Relaxed structures from a DFT study of an O vacancy holding one H in amorphous Ga-Zn oxide (Ga:Zn = 5:1)

They can include metastable forms and reference structures, such as a clean host or a free molecule. Learned potentials proposed many of the starting structures, and made any amorphous part.

A periodic cell (Ga60HO101Zn12, charge -1), relaxed in r2SCAN:
174
Lattice="12.78 0 0 0 12.78 0 0 0 12.78" pbc="T T T"
Zn 9.533 3.842 0.156
O 12.04 5.505 0.274
Ga 0.96 6.129 0.321
Ga 9.969 8.677 0.251
O 6.787 5.202 0.434
O 1.758 4.475 0.479
O 10.79 10.372 0.601
O 5.005 2.174 0.731
Ga 7.211 9.257 0.654
O 8.366 7.791 0.791
O 8.294 2.408 0.871
O 11.018 2.664 0.91
O 0.695 9.493 0.866
O 2.32 12.462 0.935
Ga 0.141 3.304 0.991
Zn 4.952 4.275 1.258
Ga 0.609 0.082 1.426
Ga 7.996 6.128 1.447
Ga 8.125 12.369 1.39
Zn 4.011 0.57 1.53
O 9.56 5.236 1.515
Ga 4.585 7.518 1.532
Ga 6.626 2.161 1.608
O 10.986 8.19 1.802
O 7.861 10.596 1.834
O 0.919 1.848 2.024
O 1.321 6.769 2.013
O 6.12 8.395 2.051
O 4.341 5.878 2.185
Zn 10.935 6.326 2.227
Ga 1.525 8.607 2.21
O 3.364 8.814 2.156
Ga 11.71 9.939 2.246
O 9.565 0.313 2.275
O 6.754 0.467 2.278
Ga 9.761 2.21 2.363
O 12.703 4.311 2.625
O 12.405 11.844 2.605
O 6.072 3.464 2.76
O 4.52 11.973 2.933
O 3.734 1.808 3.238
Ga 1.375 5.359 3.231
O 7.293 6.176 3.163
O 0.319 9.193 3.447
Ga 8.583 10.397 3.52
O 10.38 10.632 3.495
Ga 10.907 12.522 3.548
O 11.161 1.734 3.631
Ga 1.958 1.967 3.584
O 8.883 3.402 3.607
Ga 6.755 7.903 3.789
O 2.764 4.335 3.859
Ga 7.152 4.468 3.896
Ga 3.886 9.068 3.949
Ga 5.974 12.68 3.934
Zn 4.21 5.74 4.141
O 8.463 8.651 4.076
Ga 12.081 3.232 4.16
O 10.716 6.467 4.248
Ga 3.281 12.042 4.284
Ga 4.82 2.745 4.416
O 7.495 11.629 4.445
O 1.744 0.27 4.462
O 3.285 7.424 4.547
O 5.571 9.385 4.514
O 2.692 10.309 4.591
O 6.332 1.603 4.768
O 0.958 2.777 4.897
O 5.42 4.444 4.945
O 0.842 5.7 4.982
Ga 9.883 7.892 5.049
Ga 0.956 9.788 5.055
Ga 11.797 5.37 5.289
Ga 9.477 3.803 5.384
O 10.457 12.442 5.406
O 6.244 7.245 5.488
O 4.578 12.566 5.485
O 7.924 4.792 5.56
Ga 2.064 4.195 5.71
O 0.132 11.175 5.849
O 11.228 8.847 5.89
O 3.659 2.611 6.018
Ga 0.831 0.062 6.118
O 9.069 2.141 6.131
O 1.189 8.333 6.206
Ga 7.606 11.415 6.261
Ga 7.268 1.664 6.388
Ga 2.725 7.227 6.359
Ga 5.629 8.861 6.39
Zn 10.975 10.776 6.373
O 3.262 5.469 6.509
Ga 7.399 6.245 6.516
Ga 10.444 1.005 6.608
H 10.123 4.546 6.642
O 8.919 7.365 6.589
O 8.98 10.279 6.594
Ga 3.91 0.935 6.789
O 12.332 1.308 6.824
Zn 4.966 4.368 6.954
O 11.885 6.141 7.019
Ga 12.377 7.918 7.01
O 6.117 10.578 6.973
O 3.96 8.466 7.075
O 2.264 0.093 7.276
O 7.276 0.073 7.303
O 6.246 2.761 7.36
O 1.296 3.995 7.429
Ga 8.506 8.857 7.649
O 6.251 5.693 7.857
O 6.767 8.325 7.948
Ga 0.091 2.657 8.019
O 11.725 11.334 8.265
O 4.546 0.309 8.43
O 9.924 0.874 8.369
Ga 11.169 5.332 8.514
Ga 5.77 11.653 8.467
O 11.302 3.499 8.567
O 1.841 10.313 8.624
O 2.055 7.48 8.665
O 12.117 8.522 8.714
Ga 3.249 9.017 8.722
Ga 2.607 3.732 8.82
O 4.425 3.751 8.885
Ga 2.871 11.97 8.894
O 9.659 6.291 9.044
Ga 5.935 7.086 9.015
O 1.501 2.246 9.127
Ga 0.093 10.171 9.084
Ga 6.202 3 9.158
O 4.267 10.65 9.183
Zn 9.656 2.592 9.319
O 9.156 9.326 9.27
O 8.008 3.71 9.367
Ga 11.045 12.622 9.356
Zn 10.51 8.06 9.726
O 4.565 8.019 9.832
Ga 1.259 6.494 9.934
O 12.241 5.911 9.98
O 6.985 11.402 9.968
Ga 8.422 5.341 10.062
O 12.191 0.943 10.239
O 2.144 4.893 10.229
O 6.843 6.313 10.483
Ga 8.639 10.602 10.498
O 2.062 12.529 10.464
O 6.347 1.969 10.658
O 10.195 11.658 10.726
Ga 1.286 1.427 10.773
O 12.75 10.216 10.982
O 9.777 2.044 11.207
O 2.891 2.275 11.407
O 9.64 4.992 11.402
Ga 4.533 8.931 11.449
Zn 4.699 1.684 11.608
Ga 11.158 6.01 11.556
O 10.786 7.803 11.601
O 2.903 9.752 11.633
Zn 7.968 1.601 11.668
O 1.302 7.298 11.685
Ga 6.2 11.691 11.664
Ga 2.772 4.038 11.778
Ga 11.424 1.617 11.936
Ga 5.732 5.892 11.918
Ga 1.182 9.171 11.944
O 0.255 2.557 12.021
Ga 11.516 11.254 12.004
Zn 2.903 11.723 12.03
O 4.475 4.594 12.082
O 8.531 9.7 12.057
O 4.676 12.535 12.054
O 5.848 9.94 12.278
O 7.678 12.558 12.401
O 4.775 7.408 12.482
O 12.159 0.032 12.746

A periodic cell (Ga60HO101Zn12, charge -1), relaxed in HSE06:
174
Lattice="12.78 0 0 0 12.78 0 0 0 12.78" pbc="T T T"
Zn 9.546 3.86 0.18
Ga 9.959 8.691 0.248
O 12.012 5.556 0.289
Ga 0.94 6.127 0.332
O 6.777 5.22 0.43
O 1.729 4.472 0.452
O 10.804 10.369 0.587
O 5.015 2.169 0.737
Ga 7.205 9.269 0.658
O 8.353 7.804 0.784
O 8.293 2.412 0.871
O 11.022 2.664 0.911
O 0.699 9.479 0.863
O 2.318 12.464 0.93
Ga 0.159 3.268 0.999
Zn 4.966 4.282 1.256
Ga 0.608 0.068 1.421
Ga 7.976 6.146 1.443
Ga 8.123 12.372 1.394
Zn 4 0.584 1.542
O 9.534 5.256 1.526
Ga 4.588 7.521 1.528
Ga 6.631 2.159 1.616
O 10.963 8.211 1.805
O 7.861 10.602 1.837
O 0.925 1.824 2.035
O 1.32 6.762 2.019
O 6.114 8.404 2.057
O 4.344 5.885 2.177
Zn 10.906 6.351 2.231
Ga 1.52 8.599 2.208
O 3.358 8.802 2.159
Ga 11.703 9.945 2.243
O 9.562 0.315 2.273
O 6.762 0.47 2.288
Ga 9.762 2.206 2.36
O 12.722 4.287 2.613
O 12.401 11.843 2.602
O 6.08 3.464 2.757
O 4.518 11.99 2.942
O 3.727 1.824 3.246
Ga 1.36 5.354 3.232
O 7.274 6.184 3.157
O 0.324 9.202 3.442
Ga 8.582 10.396 3.52
O 10.372 10.643 3.483
Ga 10.905 12.525 3.542
O 11.159 1.732 3.625
Ga 1.955 1.951 3.6
O 8.88 3.398 3.598
Ga 6.754 7.912 3.792
O 2.753 4.354 3.869
Ga 7.143 4.478 3.888
Ga 3.886 9.066 3.942
Ga 5.977 12.678 3.936
Ga 12.086 3.228 4.146
Zn 4.205 5.732 4.127
O 8.461 8.655 4.082
O 10.706 6.471 4.257
Ga 3.286 12.034 4.295
Ga 4.82 2.734 4.437
O 7.489 11.618 4.448
O 1.754 0.263 4.482
O 3.298 7.427 4.545
O 5.562 9.382 4.52
O 2.692 10.304 4.582
O 6.329 1.594 4.775
O 0.962 2.786 4.89
O 5.415 4.436 4.939
O 0.82 5.696 4.975
Ga 9.874 7.889 5.062
Ga 0.961 9.78 5.052
Ga 11.776 5.362 5.29
Ga 9.455 3.791 5.368
O 10.48 12.443 5.403
O 7.919 4.801 5.545
O 6.249 7.257 5.487
O 4.582 12.554 5.488
Ga 2.044 4.223 5.702
O 11.224 8.84 5.889
O 0.149 11.162 5.859
O 3.68 2.591 6.029
Ga 0.837 0.048 6.134
O 9.074 2.133 6.122
O 1.188 8.322 6.201
Ga 2.735 7.235 6.342
Ga 7.602 11.409 6.262
Ga 7.273 1.656 6.39
Ga 5.621 8.859 6.391
Zn 10.98 10.772 6.376
O 3.248 5.478 6.51
Ga 7.391 6.245 6.51
Ga 10.455 1.006 6.599
H 10.131 4.553 6.596
O 8.905 7.367 6.596
O 8.974 10.277 6.598
Ga 3.915 0.917 6.792
O 12.343 1.308 6.819
Zn 4.96 4.36 6.951
O 11.88 6.139 7.021
Ga 12.376 7.913 7.003
O 6.124 10.569 6.983
O 3.954 8.467 7.078
O 2.269 0.088 7.286
O 7.287 0.068 7.294
O 6.274 2.767 7.365
O 1.308 3.984 7.423
Ga 8.49 8.86 7.647
O 6.244 5.7 7.849
O 6.758 8.321 7.945
Ga 0.095 2.663 8.003
O 11.733 11.334 8.27
O 4.552 0.285 8.424
O 9.947 0.881 8.36
Ga 11.192 5.341 8.531
Ga 5.767 11.632 8.477
O 11.312 3.512 8.55
O 1.844 10.316 8.63
O 2.048 7.5 8.7
O 12.107 8.531 8.697
Ga 3.246 9.012 8.727
Ga 2.609 3.725 8.819
O 4.425 3.735 8.872
Ga 2.876 11.962 8.897
Ga 5.938 7.083 9.014
O 1.484 2.259 9.13
O 9.674 6.28 9.056
Ga 0.098 10.167 9.082
Ga 6.214 3.006 9.155
O 4.264 10.639 9.187
Zn 9.673 2.596 9.32
O 9.135 9.318 9.27
O 8.019 3.715 9.369
Ga 11.049 12.621 9.353
Zn 10.505 8.066 9.715
O 4.576 8.02 9.833
O 12.249 5.918 9.997
Ga 1.269 6.496 9.956
O 6.987 11.399 9.972
Ga 8.43 5.338 10.068
O 2.153 4.894 10.22
O 12.196 0.921 10.251
O 6.838 6.296 10.476
Ga 8.64 10.597 10.496
O 2.076 12.537 10.461
O 6.353 1.991 10.661
O 10.202 11.643 10.712
Ga 1.291 1.426 10.766
O 12.761 10.209 10.979
O 9.788 2.028 11.201
O 2.896 2.286 11.39
O 9.644 4.993 11.409
Ga 4.536 8.934 11.445
Zn 4.705 1.686 11.612
Ga 11.147 6.03 11.559
O 10.757 7.814 11.593
O 2.908 9.748 11.64
Zn 7.975 1.606 11.674
O 1.303 7.293 11.701
Ga 6.208 11.691 11.667
Ga 2.77 4.042 11.771
Ga 11.428 1.605 11.937
Ga 5.724 5.897 11.913
Ga 1.19 9.167 11.945
O 0.262 2.527 12.034
Ga 11.523 11.25 11.991
Zn 2.917 11.726 12.028
O 4.686 12.535 12.035
O 4.462 4.611 12.088
O 8.527 9.718 12.065
O 5.85 9.942 12.274
O 7.673 12.564 12.41
O 4.787 7.419 12.482
O 12.152 0.022 12.751

A periodic cell (Ga60HO101Zn12, charge +1), relaxed in r2SCAN:
174
Lattice="12.78 0 0 0 12.78 0 0 0 12.78" pbc="T T T"
Zn 9.373 3.956 0.218
O 12.125 5.381 0.183
Ga 9.975 8.74 0.205
Ga 0.99 6.185 0.304
O 1.805 4.54 0.387
O 6.784 5.236 0.48
O 10.819 10.44 0.549
Ga 7.208 9.28 0.63
Ga 0.108 3.525 0.736
O 4.988 2.232 0.779
O 8.239 2.428 0.785
O 10.934 2.736 0.812
O 8.372 7.847 0.759
O 0.732 9.539 0.882
O 2.29 12.598 0.924
Ga 0.565 0.19 1.33
Zn 4.891 4.259 1.257
Ga 8.086 12.371 1.338
O 9.552 5.369 1.49
Ga 7.954 6.227 1.47
Zn 3.852 0.768 1.645
Ga 6.616 2.193 1.629
Ga 4.591 7.484 1.604
O 11.022 8.259 1.72
O 7.834 10.613 1.798
O 0.662 1.971 1.876
O 1.237 6.77 2.036
O 6.133 8.374 2.057
O 9.572 0.302 2.154
Ga 9.716 2.176 2.236
O 4.304 5.829 2.244
Ga 1.504 8.612 2.228
Ga 11.741 9.991 2.184
O 6.774 0.5 2.277
Zn 10.831 6.483 2.294
O 3.338 8.678 2.346
O 12.384 11.93 2.512
O 12.639 4.328 2.561
O 6.113 3.505 2.822
O 4.468 12.088 2.909
O 7.298 6.221 3.2
O 3.787 2.04 3.255
Ga 1.223 5.381 3.278
Ga 12.596 2.641 3.39
O 8.825 3.36 3.432
O 0.284 9.21 3.437
O 10.379 10.638 3.424
Ga 8.58 10.42 3.467
Ga 10.863 12.508 3.485
O 11.044 1.747 3.633
Ga 6.724 7.946 3.826
Ga 7.235 4.526 3.909
Ga 5.979 12.666 3.914
O 2.578 4.467 4.139
O 8.426 8.704 4.063
Zn 4.155 5.658 4.173
O 10.617 6.612 4.224
Ga 3.774 8.858 4.17
Ga 3.313 11.894 4.31
Ga 5.064 2.759 4.405
O 7.476 11.602 4.408
Ga 2.45 2.047 4.462
O 1.863 0.263 4.6
O 5.473 9.324 4.567
O 2.642 10.216 4.672
O 6.452 1.57 4.779
O 3.237 7.236 4.842
O 0.832 2.769 4.916
Ga 9.678 3.72 5.04
O 5.449 4.477 5.048
O 0.445 5.657 4.966
Ga 9.833 8.024 5.073
Ga 0.876 9.694 5.09
Ga 11.431 5.353 5.303
O 10.399 12.433 5.336
O 8.14 4.769 5.543
O 6.335 7.262 5.547
O 4.649 12.47 5.463
Ga 1.586 4.414 5.834
O 0.094 11.135 5.814
O 3.651 2.384 5.923
O 11.245 8.907 5.868
O 9.207 2.289 6.156
Ga 7.629 11.436 6.228
Ga 0.879 12.705 6.202
O 1.136 8.258 6.253
Ga 7.388 1.711 6.399
Zn 10.948 10.811 6.392
Ga 10.496 0.996 6.517
Ga 7.509 6.213 6.5
Ga 5.672 8.852 6.453
O 8.955 7.407 6.63
O 8.979 10.261 6.551
Ga 2.679 7.188 6.692
Ga 4.01 0.785 6.821
O 12.382 1.193 6.814
O 2.959 5.301 6.92
Zn 5.059 4.411 7.002
O 11.664 6.173 7.015
Ga 12.286 7.909 7.006
O 6.147 10.599 6.972
O 4.011 8.44 7.171
O 7.393 0.107 7.256
O 6.246 2.726 7.342
O 2.332 12.765 7.327
H 10.627 3.498 7.439
O 0.887 3.945 7.503
Ga 8.508 8.895 7.686
O 6.34 5.737 7.856
O 6.776 8.409 8.052
Ga 0.2 2.316 8.201
O 9.932 0.864 8.27
O 10.967 3.588 8.347
O 11.78 11.332 8.253
O 4.628 0.279 8.472
Ga 5.809 11.602 8.501
Ga 2.608 3.983 8.588
Ga 11.134 5.455 8.591
O 2.09 7.471 8.653
O 12.134 8.466 8.748
O 1.874 10.282 8.706
O 4.459 3.846 8.844
Ga 3.313 9.043 8.802
O 1.865 2.289 9.039
Ga 5.97 7.107 9.045
Ga 2.899 11.956 8.979
O 9.602 6.351 9.106
Ga 0.105 10.137 9.08
Ga 6.14 2.994 9.153
O 9.245 9.436 9.244
Zn 9.426 2.468 9.267
O 7.944 3.72 9.341
O 4.305 10.648 9.254
Ga 11.121 12.702 9.267
O 12.352 1.246 9.712
Zn 10.49 8.119 9.781
Ga 1.234 6.525 9.936
O 4.567 7.993 9.896
O 12.244 5.838 10.008
O 7.031 11.422 9.95
Ga 8.386 5.33 10.071
O 2.172 4.954 10.151
O 6.847 6.329 10.52
Ga 8.7 10.694 10.48
O 2.021 12.561 10.489
Ga 1.401 1.535 10.702
O 6.327 1.989 10.662
O 10.272 11.762 10.652
O 12.746 10.216 10.972
O 9.779 1.869 11.072
O 9.646 4.9 11.361
Ga 4.525 8.925 11.506
Zn 7.949 1.595 11.647
Zn 4.704 1.7 11.649
O 2.883 2.295 11.565
Ga 11.122 5.966 11.577
O 10.796 7.758 11.622
Ga 6.191 11.689 11.621
Ga 2.82 4.095 11.675
O 1.278 7.35 11.664
O 2.919 9.794 11.682
O 0.172 2.656 11.816
Ga 5.735 5.92 11.949
Ga 11.531 11.302 11.945
O 4.676 12.549 11.948
Ga 11.355 1.735 11.96
Ga 1.194 9.226 11.95
O 8.576 9.747 12.016
O 4.515 4.596 12.052
Zn 2.911 11.785 12.071
O 5.864 9.943 12.265
O 7.672 12.55 12.354
O 12.216 0.132 12.523
O 4.732 7.402 12.548

A periodic cell (Ga60HO101Zn12, charge +1), relaxed in HSE06:
174
Lattice="12.78 0 0 0 12.78 0 0 0 12.78" pbc="T T T"
Zn 9.382 3.976 0.241
O 12.13 5.367 0.158
Ga 9.972 8.745 0.202
Ga 0.981 6.18 0.303
O 1.801 4.541 0.364
O 6.771 5.257 0.481
O 10.836 10.432 0.534
Ga 7.206 9.293 0.635
Ga 0.122 3.52 0.721
O 4.993 2.236 0.787
O 8.234 2.438 0.789
O 10.925 2.737 0.816
O 8.364 7.862 0.758
O 0.736 9.522 0.877
O 2.285 12.599 0.923
Ga 0.561 0.184 1.32
Zn 4.898 4.268 1.253
Ga 8.079 12.377 1.345
O 9.534 5.396 1.5
Ga 7.936 6.247 1.469
Ga 6.618 2.196 1.637
Ga 4.596 7.487 1.605
Zn 3.842 0.777 1.656
O 11.01 8.274 1.721
O 7.83 10.621 1.803
O 0.65 1.961 1.857
O 1.233 6.76 2.033
O 6.131 8.38 2.063
O 9.563 0.307 2.157
Ga 9.712 2.176 2.24
O 4.314 5.837 2.245
Ga 1.498 8.6 2.223
Ga 11.736 9.997 2.181
O 6.778 0.507 2.288
Zn 10.785 6.519 2.327
O 3.33 8.659 2.354
O 12.653 4.313 2.541
O 12.378 11.931 2.504
O 6.115 3.502 2.831
O 4.47 12.098 2.916
O 7.287 6.229 3.199
O 3.779 2.047 3.266
Ga 1.21 5.372 3.274
Ga 12.6 2.635 3.371
O 8.824 3.366 3.427
O 0.288 9.215 3.429
O 10.371 10.65 3.409
Ga 8.578 10.422 3.467
Ga 10.861 12.513 3.476
O 11.048 1.747 3.618
Ga 6.726 7.955 3.831
Ga 7.229 4.535 3.905
Ga 5.98 12.664 3.918
O 2.565 4.48 4.143
O 8.425 8.712 4.072
Zn 4.144 5.652 4.171
O 10.6 6.624 4.25
Ga 3.771 8.847 4.171
Ga 3.319 11.879 4.309
Ga 5.063 2.754 4.408
O 7.471 11.594 4.412
Ga 2.454 2.026 4.48
O 1.875 0.246 4.612
O 5.464 9.314 4.574
O 2.642 10.206 4.66
O 6.439 1.561 4.789
O 0.84 2.764 4.889
O 3.25 7.235 4.859
Ga 9.662 3.721 5.039
O 5.44 4.468 5.048
O 0.426 5.639 4.955
Ga 9.819 8.033 5.098
Ga 0.882 9.68 5.084
Ga 11.419 5.359 5.314
O 10.427 12.435 5.331
O 8.13 4.777 5.535
O 6.346 7.274 5.55
O 4.649 12.451 5.463
Ga 1.575 4.414 5.826
O 0.111 11.11 5.828
O 3.658 2.358 5.926
O 11.237 8.907 5.875
O 9.208 2.278 6.136
O 1.131 8.243 6.246
Ga 7.623 11.429 6.229
Ga 0.884 12.682 6.202
Ga 7.394 1.702 6.397
Zn 10.952 10.812 6.394
Ga 10.508 1.001 6.506
Ga 7.507 6.218 6.5
Ga 5.664 8.849 6.456
O 8.946 7.411 6.647
O 8.972 10.257 6.558
Ga 2.677 7.186 6.697
Ga 4.005 0.757 6.817
O 12.398 1.183 6.793
O 2.93 5.303 6.926
Zn 5.09 4.398 7.004
O 11.667 6.18 7.018
Ga 12.284 7.914 7.007
O 6.15 10.591 6.982
O 7.413 0.103 7.245
O 4.008 8.436 7.178
O 2.329 12.754 7.332
O 6.281 2.73 7.354
H 10.619 3.524 7.431
O 0.889 3.914 7.485
Ga 8.494 8.901 7.695
O 6.343 5.75 7.854
O 6.767 8.409 8.053
Ga 0.241 2.284 8.178
O 9.953 0.881 8.258
O 10.946 3.615 8.338
O 11.785 11.338 8.257
O 4.629 0.25 8.46
Ga 5.801 11.577 8.515
Ga 2.618 3.988 8.572
Ga 11.134 5.464 8.591
O 2.086 7.477 8.661
O 12.127 8.484 8.739
O 1.876 10.28 8.716
O 4.468 3.842 8.829
Ga 3.31 9.037 8.805
O 1.89 2.293 9.031
Ga 5.972 7.11 9.049
Ga 2.9 11.948 8.982
O 9.609 6.35 9.122
Ga 0.106 10.143 9.08
Ga 6.153 2.999 9.158
Zn 9.451 2.487 9.273
O 9.228 9.428 9.254
O 4.299 10.636 9.262
Ga 11.126 12.713 9.26
O 7.948 3.726 9.362
O 12.381 1.242 9.677
Zn 10.491 8.121 9.781
Ga 1.24 6.522 9.941
O 4.57 7.994 9.9
O 12.245 5.855 10.002
O 7.031 11.419 9.957
O 2.177 4.953 10.136
Ga 8.389 5.334 10.081
O 6.843 6.324 10.518
Ga 8.702 10.694 10.482
O 2.034 12.57 10.487
O 10.28 11.756 10.636
Ga 1.41 1.541 10.689
O 6.33 1.999 10.665
O 12.756 10.216 10.97
O 9.792 1.849 11.068
O 9.643 4.908 11.373
Ga 4.526 8.93 11.507
O 2.886 2.305 11.552
Ga 11.121 5.969 11.569
O 10.783 7.754 11.624
Ga 6.197 11.69 11.628
Zn 7.955 1.598 11.651
Zn 4.708 1.699 11.657
Ga 2.825 4.1 11.661
O 1.277 7.345 11.666
O 2.921 9.79 11.69
O 0.166 2.633 11.814
Ga 5.729 5.932 11.946
Ga 1.198 9.221 11.949
Ga 11.533 11.298 11.932
O 4.684 12.547 11.943
Ga 11.345 1.731 11.987
O 8.578 9.765 12.025
O 4.508 4.615 12.051
Zn 2.919 11.789 12.072
O 5.869 9.944 12.261
O 7.665 12.556 12.366
O 12.202 0.126 12.524
O 4.74 7.414 12.552

A periodic cell (Ga60HO101Zn12, charge +1), relaxed in r2SCAN:
174
Lattice="12.78 0 0 0 12.78 0 0 0 12.78" pbc="T T T"
O 12.12 5.488 0.148
Ga 9.965 8.74 0.212
Zn 9.387 3.978 0.264
O 1.784 4.624 0.347
Ga 0.997 6.293 0.301
O 6.826 5.247 0.494
Ga 0.011 3.728 0.608
Ga 7.205 9.281 0.638
O 10.804 10.43 0.565
O 4.999 2.251 0.755
O 8.246 2.449 0.839
O 8.378 7.839 0.781
O 10.991 2.739 0.871
O 0.745 9.556 0.905
O 2.314 12.491 0.903
Zn 4.934 4.292 1.278
Ga 0.598 0.048 1.354
Ga 8.037 12.363 1.377
Zn 4.104 0.471 1.487
Ga 7.976 6.223 1.523
O 9.576 5.358 1.58
Ga 4.593 7.545 1.615
Ga 6.593 2.224 1.661
O 11.02 8.257 1.733
O 7.814 10.603 1.825
O 1.234 6.79 2.051
O 6.155 8.38 2.072
O 9.516 0.301 2.188
O 0.878 1.73 2.152
O 4.331 5.881 2.229
Ga 11.701 9.985 2.223
O 6.693 0.504 2.272
Ga 9.645 2.18 2.279
Ga 1.49 8.635 2.27
O 12.733 4.28 2.444
Zn 10.799 6.524 2.395
O 3.321 8.665 2.425
O 12.334 11.88 2.534
O 6.046 3.514 2.849
O 4.503 11.923 2.949
O 3.861 1.818 3.211
Ga 1.31 5.349 3.238
O 7.28 6.188 3.237
Ga 12.483 2.666 3.305
O 8.791 3.359 3.492
O 0.266 9.228 3.472
Ga 8.539 10.395 3.5
O 10.335 10.623 3.451
Ga 10.811 12.491 3.505
Ga 2.14 1.677 3.619
O 10.995 1.735 3.622
Ga 6.724 7.915 3.852
Ga 5.929 12.698 3.947
O 2.726 4.412 3.973
Ga 7.204 4.478 3.965
Zn 4.242 5.673 4.146
O 8.433 8.668 4.094
O 10.717 6.592 4.317
Ga 3.738 8.758 4.264
O 7.445 11.619 4.411
Ga 3.337 11.782 4.355
O 1.826 0.076 4.514
Ga 4.857 2.76 4.461
O 5.444 9.262 4.583
O 0.948 2.614 4.665
O 6.342 1.605 4.808
O 2.643 10.13 4.781
O 0.574 5.47 4.918
O 3.223 7.121 4.926
Ga 9.682 3.729 5.118
O 5.452 4.463 5.08
Ga 9.851 7.988 5.116
Ga 0.843 9.693 5.143
Ga 11.571 5.273 5.367
O 10.37 12.43 5.354
O 4.59 12.523 5.49
O 8.142 4.771 5.588
O 6.347 7.239 5.58
Ga 1.873 4.09 5.664
O 11.228 8.917 5.923
O 0.09 11.139 5.888
O 3.608 2.587 5.992
O 9.129 2.224 6.103
H 0.024 3.031 6.186
O 1.094 8.204 6.245
Ga 7.588 11.408 6.223
Ga 0.827 12.772 6.159
Ga 7.347 1.674 6.385
Zn 10.932 10.826 6.418
Ga 7.531 6.213 6.542
Ga 5.66 8.823 6.475
Ga 10.429 0.999 6.552
O 8.956 10.268 6.56
Ga 2.6 7.121 6.748
O 8.97 7.408 6.681
Ga 3.896 0.92 6.761
O 12.296 1.19 6.837
O 0.383 3.655 6.842
Zn 5.198 4.307 7.028
Ga 12.261 7.894 7.049
O 6.102 10.585 6.956
O 2.724 5.156 7.067
O 11.725 6.138 7.058
O 3.991 8.386 7.168
O 2.252 0.122 7.309
O 7.306 0.067 7.276
O 6.338 2.723 7.422
Ga 8.492 8.912 7.7
O 6.36 5.735 7.897
O 6.767 8.412 8.063
O 9.889 0.867 8.318
Ga 12.642 2.452 8.297
O 11.717 11.319 8.29
O 4.569 0.348 8.399
Ga 5.815 11.713 8.433
O 11.1 3.523 8.586
Ga 11.15 5.333 8.595
O 2.091 7.512 8.646
Ga 2.79 4.098 8.706
O 1.875 10.334 8.668
O 12.163 8.487 8.784
Ga 3.33 9.096 8.769
O 4.58 3.861 8.924
Ga 2.906 12.011 8.884
O 1.586 2.698 8.991
O 9.659 6.318 9.139
Ga 5.967 7.117 9.066
Ga 0.111 10.175 9.079
Ga 6.237 2.965 9.227
O 4.308 10.716 9.198
Zn 9.545 2.562 9.297
O 9.212 9.445 9.268
Ga 11.078 12.694 9.3
O 7.973 3.724 9.472
Zn 10.488 8.129 9.744
O 12.357 1.192 9.786
Ga 1.22 6.61 9.947
O 4.566 8.04 9.888
O 12.276 5.879 10.004
O 6.987 11.462 9.962
Ga 8.4 5.366 10.118
O 2.293 5.123 10.189
O 2.1 12.705 10.398
O 6.864 6.382 10.548
Ga 8.654 10.704 10.501
Ga 1.396 1.649 10.596
O 6.351 1.883 10.681
O 10.232 11.769 10.695
O 12.779 10.299 10.979
O 9.807 1.891 11.133
O 2.915 2.407 11.387
O 9.633 4.972 11.445
Ga 11.115 6.037 11.519
Ga 4.528 8.959 11.499
O 10.807 7.824 11.603
O 2.927 9.85 11.63
Ga 6.168 11.732 11.64
Zn 7.991 1.579 11.671
Zn 4.7 1.752 11.655
Ga 2.861 4.187 11.698
O 1.285 7.437 11.665
O 0.19 2.657 11.869
Ga 11.38 1.706 12.006
Ga 5.772 5.969 11.989
Ga 1.209 9.301 11.967
O 8.547 9.743 12.032
Ga 11.505 11.303 11.965
Zn 2.881 11.838 11.963
O 4.562 4.631 12.085
O 4.675 12.593 12.156
O 5.851 9.978 12.28
O 7.666 12.548 12.386
O 12.216 0.113 12.59
O 4.734 7.445 12.556
